Relaxed structures from a DFT study of H at the coincidence interface of Ru(0001) with N-terminated TiN(111)

They can include metastable forms and reference structures, such as a clean host or a free molecule. Learned potentials proposed many of the starting structures, and made any amorphous part.

A periodic cell (HN52Ru96Ti39), relaxed in r2SCAN with the first 42 atoms held:
188
Lattice="10.8172 0 0 -5.4086 9.368 0 0 0 21.232" pbc="T T T"
Ti 9.142 0.447 17.533
Ti 2.053 4.12 17.533
Ti -0.006 6.266 17.526
Ti 2.904 6.96 17.526
Ti -2.039 8.423 17.533
Ti 0.849 9.133 17.526
Ti 4.146 1.973 17.613
Ti 7.047 2.635 17.568
Ti -0.863 3.334 17.613
Ti 4.995 4.84 17.568
Ti -2.886 5.515 17.568
Ti 5.872 7.684 17.613
Ti 1.249 1.207 17.658
N 6.658 4.33 18.434
N 5.812 1.442 18.498
N 8.687 2.13 18.496
N 3.737 3.673 18.496
N -1.236 5.042 18.498
N 4.58 6.506 18.498
N -3.269 7.188 18.496
N 1.652 5.78 18.646
N -0.401 7.94 18.646
N 2.496 8.638 18.646
N 2.963 0.699 18.653
N 0.832 2.946 18.653
N 5.36 9.345 18.653
Ru 1.287 4.35 20.306
Ru -1.457 8.971 20.306
Ru 3.917 9.037 20.306
Ru 2.669 1.918 20.371
Ru 5.381 1.933 20.412
Ru 8.085 2.048 20.424
Ru -0.076 2.082 20.371
Ru 3.967 4.235 20.424
Ru 6.658 4.33 20.426
Ru -1.445 4.423 20.412
Ru 2.571 6.641 20.393
Ru 5.22 6.634 20.412
Ru -2.897 6.708 20.424
Ru -0.116 6.714 20.393
Ru -4.254 8.991 20.371
Ru 1.291 9.004 20.393
Ru -0.107 0.433 1.208
Ru 2.595 0.415 1.21
Ru 5.294 0.411 1.224
Ru 8.014 0.426 1.212
Ru 3.951 2.747 1.24
Ru -1.439 2.771 1.24
Ru 1.26 2.762 1.211
Ru -2.814 5.108 1.249
Ru -0.087 5.103 1.223
Ru 2.601 5.102 1.213
Ru 5.308 5.1 1.249
Ru 1.248 7.449 1.209
Ru -4.174 7.459 1.24
Ru -1.46 7.451 1.212
Ru 3.949 7.464 1.223
Ru 6.662 2.771 1.251
Ru 1.256 4.321 3.344
Ru -0.105 6.662 3.345
Ru 2.602 6.659 3.343
Ru -1.456 8.997 3.344
Ru 1.252 9.005 3.344
Ru 3.949 9.009 3.343
Ru -0.098 1.982 3.359
Ru 2.605 1.972 3.361
Ru 5.315 1.972 3.362
Ru 8.012 1.983 3.356
Ru -1.454 4.331 3.362
Ru 3.958 4.316 3.356
Ru 6.659 4.321 3.364
Ru -2.811 6.66 3.354
Ru 5.297 6.657 3.357
Ru -4.165 9.004 3.357
Ru -0.099 0.406 5.495
Ru 2.603 0.416 5.497
Ru 5.299 0.411 5.521
Ru 8.011 0.404 5.509
Ru -1.454 2.748 5.496
Ru 1.243 2.753 5.5
Ru 3.948 2.757 5.496
Ru 6.649 2.761 5.507
Ru -2.807 5.088 5.506
Ru -0.104 5.092 5.521
Ru 2.602 5.1 5.514
Ru 5.313 5.1 5.506
Ru -4.154 7.44 5.497
Ru -1.453 7.436 5.513
Ru 1.249 7.437 5.508
Ru 3.958 7.439 5.515
Ru -0.105 1.959 7.608
Ru 2.6 1.974 7.61
Ru 8.014 1.994 7.617
Ru 1.256 4.306 7.618
Ru 3.978 4.323 7.64
Ru -2.804 6.623 7.633
Ru -0.088 6.648 7.65
Ru 5.316 6.644 7.647
Ru 2.599 6.661 7.649
Ru -4.151 8.995 7.606
Ru -1.465 8.986 7.623
Ru 1.237 8.959 7.645
Ru 3.964 8.995 7.614
Ru 5.285 1.985 7.651
Ru -1.466 4.299 7.652
Ru 6.657 4.314 7.678
H 6.673 1.254 8.772
Ru 8.035 0.316 9.723
Ru -0.07 0.355 9.661
Ru 2.62 0.461 9.66
Ru -1.483 2.648 9.697
Ru 1.189 2.749 9.659
Ru 3.873 2.839 9.698
Ru -0.133 5.062 9.703
Ru 2.565 5.123 9.688
Ru -4.049 7.445 9.687
Ru -1.413 7.442 9.681
Ru 1.247 7.4 9.746
Ru 4 7.419 9.695
Ru 5.261 0.389 9.778
Ru -2.738 5.044 9.786
Ru 5.312 5.181 9.789
Ru 6.569 2.745 9.88
N 6.655 4.344 11.318
N -0.39 7.974 11.445
N 5.837 1.44 11.495
N -1.239 5.1 11.48
N 1.644 5.807 11.46
N 4.542 6.487 11.482
N 2.487 8.645 11.495
N 10.786 0.03 11.637
N 2.919 0.698 11.63
N 8.781 2.181 11.583
N 0.861 2.919 11.632
N 3.722 3.59 11.58
N -3.347 7.249 11.583
Ti 7.524 0.977 12.536
Ti -0.391 1.726 12.517
Ti 2.509 2.384 12.511
Ti 5.411 3.107 12.511
Ti 8.352 3.893 12.493
Ti 0.421 4.61 12.55
Ti 3.296 5.274 12.535
Ti 6.201 6.029 12.495
Ti -1.671 6.785 12.535
Ti 4.133 8.173 12.544
Ti -3.775 8.906 12.509
Ti 4.597 0.243 12.577
Ti 1.25 7.465 12.584
N 7.069 2.666 13.811
N -0.841 3.382 13.847
N 4.999 4.819 13.811
N -2.914 5.532 13.807
N -0.006 6.263 13.825
N 2.915 6.976 13.83
N 5.827 7.688 13.848
N 0.836 9.148 13.835
N 9.154 0.485 13.86
N 1.248 1.215 13.9
N 4.165 1.945 13.851
N 2.07 4.103 13.855
N -2.073 8.428 13.858
Ti 5.822 1.436 15.045
Ti 8.728 2.173 15.04
Ti 3.742 3.625 15.04
Ti 6.658 4.337 15.004
Ti -1.231 5.066 15.036
Ti 1.666 5.804 15.041
Ti 4.561 6.509 15.038
Ti -3.319 7.213 15.04
Ti -0.397 7.921 15.046
Ti 2.471 8.653 15.043
Ti -0.002 0.004 15.075
Ti 2.917 0.736 15.078
Ti 0.825 2.904 15.074
N 7.495 0.969 16.242
N 5.406 3.133 16.213
N 8.325 3.853 16.212
N 3.322 5.293 16.24
N 6.241 6.02 16.211
N -1.663 6.743 16.241
N 4.579 0.251 16.258
N -0.404 1.691 16.285
N 2.488 2.403 16.286
N 0.416 4.577 16.256
N 1.249 7.456 16.267
N 4.159 8.175 16.256
N -3.75 8.909 16.286

A periodic cell (HN52Ru96Ti39), relaxed in r2SCAN with the first 42 atoms held:
188
Lattice="10.8172 0 0 -5.4086 9.368 0 0 0 21.232" pbc="T T T"
Ti 9.142 0.447 17.533
Ti 2.053 4.12 17.533
Ti -0.006 6.266 17.526
Ti 2.904 6.96 17.526
Ti -2.039 8.423 17.533
Ti 0.849 9.133 17.526
Ti 4.146 1.973 17.613
Ti 7.047 2.635 17.568
Ti -0.863 3.334 17.613
Ti 4.995 4.84 17.568
Ti -2.886 5.515 17.568
Ti 5.872 7.684 17.613
Ti 1.249 1.207 17.658
N 6.658 4.33 18.434
N 5.812 1.442 18.498
N 8.687 2.13 18.496
N 3.737 3.673 18.496
N -1.236 5.042 18.498
N 4.58 6.506 18.498
N -3.269 7.188 18.496
N 1.652 5.78 18.646
N -0.401 7.94 18.646
N 2.496 8.638 18.646
N 2.963 0.699 18.653
N 0.832 2.946 18.653
N 5.36 9.345 18.653
Ru 1.287 4.35 20.306
Ru -1.457 8.971 20.306
Ru 3.917 9.037 20.306
Ru 2.669 1.918 20.371
Ru 5.381 1.933 20.412
Ru 8.085 2.048 20.424
Ru -0.076 2.082 20.371
Ru 3.967 4.235 20.424
Ru 6.658 4.33 20.426
Ru -1.445 4.423 20.412
Ru 2.571 6.641 20.393
Ru 5.22 6.634 20.412
Ru -2.897 6.708 20.424
Ru -0.116 6.714 20.393
Ru -4.254 8.991 20.371
Ru 1.291 9.004 20.393
Ru -0.108 0.438 1.211
Ru 2.593 0.42 1.211
Ru 5.293 0.416 1.223
Ru 8.012 0.431 1.212
Ru -1.441 2.777 1.24
Ru 1.258 2.769 1.21
Ru 3.949 2.753 1.24
Ru -2.815 5.112 1.25
Ru -0.089 5.108 1.223
Ru 2.6 5.106 1.213
Ru 5.306 5.106 1.25
Ru -4.176 7.465 1.241
Ru -1.461 7.456 1.212
Ru 1.247 7.454 1.211
Ru 3.947 7.469 1.223
Ru 6.661 2.775 1.25
Ru 1.254 4.332 3.347
Ru -0.108 6.674 3.346
Ru 2.6 6.671 3.345
Ru -1.46 9.009 3.346
Ru 1.249 9.016 3.344
Ru 3.946 9.02 3.346
Ru -0.102 1.993 3.36
Ru 2.601 1.983 3.361
Ru 5.312 1.983 3.359
Ru 8.009 1.994 3.355
Ru -1.457 4.342 3.36
Ru 3.956 4.327 3.357
Ru 6.656 4.331 3.363
Ru -2.816 6.671 3.355
Ru 5.294 6.668 3.36
Ru -4.168 9.015 3.36
Ru -0.105 0.426 5.499
Ru 2.6 0.435 5.5
Ru 5.297 0.433 5.518
Ru 8.002 0.427 5.513
Ru -1.462 2.764 5.497
Ru 1.238 2.771 5.496
Ru 3.945 2.775 5.497
Ru 6.645 2.777 5.506
Ru -2.813 5.104 5.508
Ru -0.11 5.107 5.516
Ru 2.601 5.117 5.51
Ru 5.309 5.119 5.507
Ru -4.16 7.457 5.5
Ru -1.459 7.456 5.506
Ru 1.246 7.46 5.513
Ru 3.953 7.459 5.518
Ru -0.11 1.985 7.61
Ru 2.59 1.998 7.609
Ru 7.98 2.003 7.634
Ru -1.478 4.321 7.648
Ru 1.256 4.306 7.607
Ru 3.977 4.346 7.635
Ru -2.81 6.648 7.635
Ru -0.125 6.691 7.635
Ru 2.616 6.702 7.647
Ru -4.158 9.017 7.609
Ru -1.466 9.009 7.619
Ru 3.948 9.024 7.621
Ru 5.301 1.999 7.651
Ru 6.65 4.334 7.681
Ru 5.303 6.671 7.657
Ru 1.234 9.011 7.655
H 1.219 5.911 8.742
Ru -0.073 0.381 9.66
Ru 7.996 0.394 9.68
Ru 2.623 0.48 9.658
Ru 5.287 0.465 9.707
Ru -1.506 2.669 9.688
Ru 1.187 2.762 9.668
Ru 3.884 2.853 9.683
Ru -0.17 5.061 9.733
Ru 2.599 5.122 9.749
Ru -4.057 7.47 9.688
Ru -1.434 7.476 9.694
Ru 3.988 7.464 9.727
Ru 6.576 2.728 9.795
Ru -2.75 5.063 9.788
Ru 5.296 5.203 9.797
Ru 1.235 7.506 9.844
N 6.658 4.33 11.299
N 2.485 8.614 11.449
N 5.858 1.422 11.478
N -1.24 5.09 11.49
N 1.657 5.793 11.499
N 4.547 6.48 11.483
N -0.369 7.934 11.456
N 10.783 0.02 11.632
N 2.921 0.69 11.63
N 8.776 2.17 11.583
N 0.865 2.909 11.637
N 3.722 3.586 11.572
N -3.338 7.244 11.577
Ti 4.604 0.229 12.55
Ti 7.532 0.954 12.534
Ti -0.393 1.714 12.511
Ti 2.516 2.374 12.514
Ti 5.422 3.092 12.486
Ti 8.35 3.88 12.491
Ti 3.307 5.264 12.549
Ti 6.207 6.024 12.492
Ti -1.667 6.775 12.542
Ti -3.777 8.899 12.508
Ti 0.43 4.598 12.554
Ti 1.253 7.447 12.611
Ti 4.136 8.162 12.557
N 4.173 1.935 13.842
N 7.07 2.655 13.804
N -0.84 3.372 13.849
N 5.007 4.811 13.809
N -2.912 5.523 13.806
N -0.003 6.251 13.836
N 2.921 6.968 13.838
N 5.83 7.682 13.844
N 0.839 9.139 13.832
N 9.155 0.476 13.854
N 1.251 1.206 13.897
N 2.075 4.091 13.861
N -2.068 8.421 13.854
Ti 5.825 1.429 15.035
Ti 8.73 2.163 15.037
Ti 3.75 3.618 15.04
Ti 6.661 4.329 15
Ti -1.228 5.058 15.039
Ti 4.566 6.504 15.04
Ti -3.317 7.206 15.037
Ti -0.394 7.918 15.047
Ti 2.476 8.647 15.047
Ti 2.924 0.726 15.071
Ti 0.829 2.893 15.076
Ti 1.672 5.796 15.05
Ti 5.408 9.366 15.072
N 7.497 0.964 16.241
N 5.409 3.127 16.211
N 8.326 3.848 16.21
N 3.326 5.287 16.242
N 6.244 6.015 16.21
N -1.662 6.739 16.241
N 4.581 0.247 16.256
N -0.402 1.687 16.285
N 2.492 2.398 16.284
N 0.417 4.571 16.258
N 1.25 7.453 16.269
N 4.162 8.172 16.257
N -3.747 8.906 16.285

A periodic cell (HN52Ru95Ti39), relaxed in r2SCAN with the first 42 atoms held:
187
Lattice="10.8172 0 0 -5.4086 9.368 0 0 0 21.232" pbc="T T T"
Ti 9.142 0.447 17.533
Ti 2.053 4.12 17.533
Ti -0.006 6.266 17.526
Ti 2.904 6.96 17.526
Ti -2.039 8.423 17.533
Ti 0.849 9.133 17.526
Ti 4.146 1.973 17.613
Ti 7.047 2.635 17.568
Ti -0.863 3.334 17.613
Ti 4.995 4.84 17.568
Ti -2.886 5.515 17.568
Ti 5.872 7.684 17.613
Ti 1.249 1.207 17.658
N 6.658 4.33 18.434
N 5.812 1.442 18.498
N 8.687 2.13 18.496
N 3.737 3.673 18.496
N -1.236 5.042 18.498
N 4.58 6.506 18.498
N -3.269 7.188 18.496
N 1.652 5.78 18.646
N -0.401 7.94 18.646
N 2.496 8.638 18.646
N 2.963 0.699 18.653
N 0.832 2.946 18.653
N 5.36 9.345 18.653
Ru 1.287 4.35 20.306
Ru -1.457 8.971 20.306
Ru 3.917 9.037 20.306
Ru 2.669 1.918 20.371
Ru 5.381 1.933 20.412
Ru 8.085 2.048 20.424
Ru -0.076 2.082 20.371
Ru 3.967 4.235 20.424
Ru 6.658 4.33 20.426
Ru -1.445 4.423 20.412
Ru 2.571 6.641 20.393
Ru 5.22 6.634 20.412
Ru -2.897 6.708 20.424
Ru -0.116 6.714 20.393
Ru -4.254 8.991 20.371
Ru 1.291 9.004 20.393
Ru -0.096 0.437 1.21
Ru 2.605 0.416 1.209
Ru 5.307 0.414 1.224
Ru 8.024 0.428 1.214
Ru -1.428 2.777 1.24
Ru 1.27 2.765 1.213
Ru 3.963 2.752 1.24
Ru -0.078 5.105 1.226
Ru 2.614 5.104 1.217
Ru -4.163 7.462 1.24
Ru -1.448 7.453 1.216
Ru 1.26 7.453 1.213
Ru 3.958 7.465 1.226
Ru 6.674 2.773 1.26
Ru -2.803 5.111 1.251
Ru 5.317 5.102 1.252
Ru 1.28 4.328 3.349
Ru -0.08 6.669 3.348
Ru -1.432 9.002 3.344
Ru 3.975 9.012 3.343
Ru -0.074 1.99 3.361
Ru 2.628 1.979 3.359
Ru 5.34 1.98 3.364
Ru 8.037 1.991 3.363
Ru -1.432 4.336 3.376
Ru 3.984 4.319 3.374
Ru 6.683 4.323 3.375
Ru -2.786 6.667 3.359
Ru 2.626 6.664 3.35
Ru 5.32 6.662 3.36
Ru -4.14 9.009 3.357
Ru 1.277 9.012 3.357
Ru -0.06 0.415 5.498
Ru 2.644 0.429 5.498
Ru 5.348 0.419 5.519
Ru 8.051 0.411 5.507
Ru -1.413 2.764 5.504
Ru 1.284 2.764 5.501
Ru 3.988 2.767 5.502
Ru 6.694 2.764 5.538
Ru -2.764 5.104 5.512
Ru -0.064 5.103 5.535
Ru 2.645 5.108 5.527
Ru 5.352 5.107 5.521
Ru -4.114 7.448 5.5
Ru -1.411 7.448 5.517
Ru 3.998 7.446 5.522
Ru 1.289 7.453 5.524
Ru -0.049 1.976 7.607
Ru 2.655 1.987 7.609
Ru 8.075 1.983 7.644
Ru 1.306 4.326 7.628
Ru -2.747 6.642 7.641
Ru -4.096 9.006 7.607
Ru -1.403 9.011 7.616
Ru 4.011 9.012 7.616
Ru 5.353 1.975 7.656
Ru -1.416 4.324 7.678
Ru 4.035 4.322 7.661
Ru 6.709 4.328 7.684
Ru 5.37 6.649 7.652
Ru -0.036 6.663 7.657
Ru 2.652 6.672 7.654
Ru 1.306 9.016 7.68
H 6.707 2.762 8.632
Ru 8.105 0.33 9.739
Ru -0.024 0.365 9.66
Ru 5.355 0.448 9.74
Ru 2.684 0.477 9.658
Ru -1.392 2.683 9.706
Ru 1.245 2.762 9.652
Ru 3.922 2.831 9.73
Ru -0.054 5.09 9.744
Ru 2.634 5.134 9.702
Ru 1.322 7.448 9.735
Ru 4.058 7.418 9.684
Ru -3.997 7.456 9.683
Ru -1.331 7.498 9.684
Ru -2.674 5.103 9.824
Ru 5.377 5.178 9.82
N 6.647 4.404 11.344
N 1.601 5.789 11.442
N 5.764 1.423 11.477
N 8.676 2.135 11.479
N -1.268 5.081 11.468
N 4.507 6.495 11.494
N -0.435 7.937 11.501
N 2.435 8.632 11.491
N 10.755 0.034 11.633
N 2.878 0.701 11.637
N 0.819 2.913 11.616
N 3.68 3.607 11.558
N -3.39 7.253 11.6
Ti 5.407 3.106 12.402
Ti 8.256 3.862 12.437
Ti 7.451 0.985 12.52
Ti -0.455 1.732 12.501
Ti 2.47 2.388 12.516
Ti 6.161 6.034 12.495
Ti -1.715 6.763 12.528
Ti 4.093 8.182 12.537
Ti -3.814 8.914 12.517
Ti 4.559 0.226 12.552
Ti 0.375 4.6 12.564
Ti 3.263 5.277 12.555
Ti 1.217 7.452 12.584
N 9.116 0.488 13.845
N 4.142 1.942 13.843
N 7.038 2.665 13.787
N -0.878 3.37 13.825
N 4.973 4.82 13.802
N -2.94 5.527 13.812
N -0.034 6.254 13.83
N 2.888 6.976 13.83
N 0.8 9.142 13.829
N 1.217 1.215 13.892
N 2.044 4.095 13.851
N 5.795 7.699 13.861
N -2.107 8.418 13.87
Ti 5.795 1.438 15.029
Ti 8.716 2.17 15.028
Ti 3.727 3.622 15.032
Ti 6.63 4.334 14.986
Ti -1.252 5.048 15.034
Ti 1.645 5.795 15.045
Ti 4.535 6.519 15.04
Ti -3.343 7.216 15.048
Ti -0.422 7.913 15.042
Ti 2.449 8.653 15.038
Ti 10.79 0.01 15.073
Ti 2.895 0.732 15.076
Ti 0.814 2.897 15.071
N 7.478 0.971 16.233
N 5.391 3.13 16.207
N 8.305 3.85 16.205
N 3.31 5.291 16.238
N 6.224 6.017 16.209
N -1.679 6.737 16.239
N 4.566 0.251 16.252
N -0.423 1.694 16.281
N 2.478 2.4 16.284
N 0.401 4.573 16.256
N 1.236 7.455 16.265
N 4.143 8.178 16.256
N -3.765 8.907 16.285

A periodic cell (HN52Ru96Ti39), relaxed in r2SCAN with the first 42 atoms held:
188
Lattice="10.8172 0 0 -5.4086 9.368 0 0 0 21.232" pbc="T T T"
Ti 9.142 0.447 17.533
Ti 2.053 4.12 17.533
Ti -0.006 6.266 17.526
Ti 2.904 6.96 17.526
Ti -2.039 8.423 17.533
Ti 0.849 9.133 17.526
Ti 4.146 1.973 17.613
Ti 7.047 2.635 17.568
Ti -0.863 3.334 17.613
Ti 4.995 4.84 17.568
Ti -2.886 5.515 17.568
Ti 5.872 7.684 17.613
Ti 1.249 1.207 17.658
N 6.658 4.33 18.434
N 5.812 1.442 18.498
N 8.687 2.13 18.496
N 3.737 3.673 18.496
N -1.236 5.042 18.498
N 4.58 6.506 18.498
N -3.269 7.188 18.496
N 1.652 5.78 18.646
N -0.401 7.94 18.646
N 2.496 8.638 18.646
N 2.963 0.699 18.653
N 0.832 2.946 18.653
N 5.36 9.345 18.653
Ru 1.287 4.35 20.306
Ru -1.457 8.971 20.306
Ru 3.917 9.037 20.306
Ru 2.669 1.918 20.371
Ru 5.381 1.933 20.412
Ru 8.085 2.048 20.424
Ru -0.076 2.082 20.371
Ru 3.967 4.235 20.424
Ru 6.658 4.33 20.426
Ru -1.445 4.423 20.412
Ru 2.571 6.641 20.393
Ru 5.22 6.634 20.412
Ru -2.897 6.708 20.424
Ru -0.116 6.714 20.393
Ru -4.254 8.991 20.371
Ru 1.291 9.004 20.393
Ru -0.107 0.438 1.21
Ru 2.592 0.42 1.211
Ru 5.293 0.416 1.222
Ru 8.013 0.431 1.212
Ru -1.44 2.777 1.239
Ru 1.259 2.767 1.21
Ru 3.95 2.752 1.239
Ru 6.662 2.775 1.25
Ru -2.815 5.113 1.25
Ru -0.089 5.108 1.222
Ru 2.601 5.107 1.212
Ru 5.307 5.106 1.25
Ru -4.174 7.465 1.239
Ru -1.461 7.456 1.212
Ru 1.248 7.453 1.207
Ru 3.948 7.469 1.222
Ru 1.255 4.332 3.341
Ru -0.106 6.673 3.34
Ru 2.601 6.67 3.34
Ru -1.459 9.008 3.341
Ru 1.251 9.016 3.34
Ru 3.948 9.02 3.341
Ru -0.101 1.993 3.361
Ru 2.603 1.983 3.362
Ru 5.313 1.984 3.358
Ru 8.011 1.994 3.354
Ru -1.456 4.341 3.358
Ru 3.957 4.326 3.355
Ru 6.657 4.331 3.364
Ru -2.814 6.671 3.354
Ru 5.296 6.668 3.358
Ru -4.166 9.014 3.361
Ru -0.104 0.423 5.496
Ru 2.603 0.434 5.497
Ru 5.302 0.433 5.513
Ru 8.003 0.427 5.508
Ru -1.458 2.764 5.501
Ru 1.24 2.773 5.497
Ru 3.946 2.775 5.5
Ru 6.648 2.777 5.507
Ru -2.81 5.105 5.508
Ru -0.108 5.111 5.513
Ru 2.599 5.119 5.507
Ru 5.311 5.118 5.507
Ru -4.157 7.458 5.501
Ru -1.453 7.453 5.507
Ru 1.247 7.455 5.504
Ru 3.955 7.455 5.513
Ru -0.11 1.984 7.613
Ru 2.597 1.996 7.613
Ru 7.984 1.999 7.634
Ru 1.253 4.341 7.597
Ru 3.972 4.348 7.633
Ru -2.805 6.649 7.633
Ru -0.095 6.671 7.646
Ru 2.596 6.685 7.646
Ru -4.155 9.014 7.613
Ru -1.452 9.006 7.597
Ru 1.239 9.009 7.647
Ru 3.94 9.017 7.598
Ru 5.304 2.001 7.651
Ru -1.467 4.326 7.651
Ru 6.655 4.332 7.68
Ru 5.312 6.668 7.651
Ru -0.144 0.339 9.664
Ru 2.697 0.439 9.664
Ru 8.002 0.373 9.687
Ru 5.295 0.469 9.704
Ru -1.513 2.669 9.692
Ru 1.188 2.852 9.664
Ru 3.891 2.871 9.691
Ru -0.139 5.085 9.703
Ru 2.552 5.146 9.685
Ru 3.989 7.443 9.706
Ru -4.047 7.456 9.692
Ru -1.409 7.479 9.685
Ru 1.244 7.455 9.738
Ru 6.583 2.728 9.79
Ru -2.738 5.072 9.788
Ru 5.298 5.199 9.79
H 1.248 1.21 10.186
N 6.659 4.33 11.311
N 5.855 1.423 11.478
N -1.237 5.091 11.48
N 1.653 5.793 11.473
N 4.541 6.48 11.479
N -0.388 7.936 11.47
N 2.487 8.631 11.47
N 10.777 0.017 11.65
N 2.926 0.687 11.65
N 8.779 2.173 11.586
N 3.73 3.572 11.588
N -3.349 7.247 11.586
N 0.862 2.921 11.651
Ti 7.528 0.957 12.535
Ti -0.4 1.72 12.53
Ti 2.518 2.381 12.528
Ti 5.427 3.09 12.489
Ti 8.351 3.884 12.489
Ti 3.304 5.265 12.534
Ti 6.203 6.02 12.489
Ti -1.67 6.771 12.536
Ti -3.777 8.892 12.528
Ti 4.604 0.225 12.551
Ti 0.427 4.605 12.55
Ti 1.25 7.454 12.579
Ti 4.13 8.164 12.551
N 7.07 2.657 13.808
N 5.003 4.811 13.808
N -2.915 5.524 13.807
N -0.004 6.254 13.831
N 2.916 6.967 13.831
N 5.827 7.68 13.85
N 0.838 9.139 13.831
N 9.153 0.478 13.86
N 1.25 1.208 13.905
N 4.173 1.935 13.851
N -0.842 3.376 13.851
N 2.075 4.096 13.861
N -2.07 8.418 13.86
Ti 5.823 1.43 15.039
Ti 8.728 2.165 15.041
Ti 3.748 3.621 15.041
Ti 6.659 4.33 15.001
Ti -1.231 5.057 15.038
Ti 1.67 5.797 15.044
Ti 4.565 6.504 15.039
Ti -3.318 7.205 15.041
Ti -0.396 7.917 15.045
Ti 2.474 8.646 15.045
Ti 2.921 0.728 15.08
Ti 0.827 2.896 15.08
Ti 5.407 9.367 15.079
N 7.495 0.964 16.241
N 5.408 3.128 16.212
N 8.325 3.849 16.212
N 3.324 5.289 16.241
N 6.242 6.015 16.211
N -1.662 6.739 16.241
N 4.581 0.247 16.258
N -0.404 1.688 16.287
N 2.491 2.399 16.287
N 0.416 4.574 16.257
N 1.249 7.453 16.267
N 4.16 8.171 16.258
N -3.748 8.905 16.287
